Relaxed surfaces of ScSnO (P4/nmm)

Miller indices refer to the conventional cell with roughly a = 3.9 Å, c = 8.0 Å. A slab's termination, or an adsorbate's site, needn't be the most stable one. Unless it was free, the lattice is the bulk crystal's, which may come from another functional.

A (001) slab with H added as an adsorbate (1 H, 8 O, 8 Sc and 8 Sn atoms), relaxed in r2SCAN with the first 16 atoms held:
25
Lattice="3.8339 3.8339 0 -3.8339 3.8339 0 0 0 27.1044" pbc="T T F"
Sn 0.958 0.958 5.997
Sn 0.958 4.792 5.997
Sn -0.958 2.875 7.347
Sn 2.875 2.875 7.347
Sc 0.958 0.958 9.468
Sc 0.958 4.792 9.468
O -0.958 0.958 10.363
O -2.875 2.875 10.363
O 0.958 2.875 10.363
O -0.958 4.792 10.363
Sc -0.958 2.875 11.257
Sc 2.875 2.875 11.257
Sn 0.958 0.958 13.347
Sn 0.958 4.792 13.347
Sn -0.958 2.875 14.526
Sn 2.875 2.875 14.526
Sc 0.958 1.139 16.454
Sc 0.958 4.612 16.454
O -2.875 2.875 17.046
O -0.958 0.958 17.547
O -0.958 4.792 17.547
O 0.958 2.875 17.735
Sc -1.15 2.875 18.095
Sc -0.767 6.709 18.095
H -2.875 2.875 19.476

A (001) slab with H added as an adsorbate (1 H, 8 O, 8 Sc and 8 Sn atoms), relaxed in r2SCAN with the first 16 atoms held:
25
Lattice="3.8339 3.8339 0 -3.8339 3.8339 0 0 0 27.1044" pbc="T T F"
Sn 0.958 0.958 5.997
Sn 0.958 4.792 5.997
Sn -0.958 2.875 7.347
Sn 2.875 2.875 7.347
Sc 0.958 0.958 9.468
Sc 0.958 4.792 9.468
O -0.958 0.958 10.363
O -2.875 2.875 10.363
O 0.958 2.875 10.363
O -0.958 4.792 10.363
Sc -0.958 2.875 11.257
Sc 2.875 2.875 11.257
Sn 0.958 0.958 13.347
Sn 0.958 4.792 13.347
Sn -0.958 2.875 14.526
Sn 2.875 2.875 14.526
Sc 0.962 0.962 16.45
Sc 0.959 4.793 16.45
O 0.972 2.877 17.499
O -0.957 4.806 17.499
O 2.877 4.782 17.498
O 0.949 6.711 17.498
Sc -0.957 2.877 18.002
Sc 2.879 2.879 18.218
H 2.884 2.884 20.087

A (001) slab (8 O, 8 Sc and 8 Sn atoms), relaxed in r2SCAN with the first 16 atoms held:
24
Lattice="3.8339 3.8339 0 -3.8339 3.8339 0 0 0 27.1044" pbc="T T F"
Sn 0.958 0.958 5.997
Sn 0.958 4.792 5.997
Sn -0.958 2.875 7.347
Sn 2.875 2.875 7.347
Sc 0.958 0.958 9.468
Sc 0.958 4.792 9.468
O -0.958 0.958 10.363
O -2.875 2.875 10.363
O 0.958 2.875 10.363
O -0.958 4.792 10.363
Sc -0.958 2.875 11.257
Sc 2.875 2.875 11.257
Sn 0.958 0.958 13.347
Sn 0.958 4.792 13.347
Sn -0.958 2.875 14.526
Sn 2.875 2.875 14.526
Sc -2.875 4.791 16.439
Sc 0.958 4.793 16.439
O -0.958 0.958 17.488
O -2.875 2.875 17.489
O 0.958 2.875 17.487
O -0.958 4.792 17.488
Sc -0.958 2.875 18.095
Sc 2.875 2.875 18.095
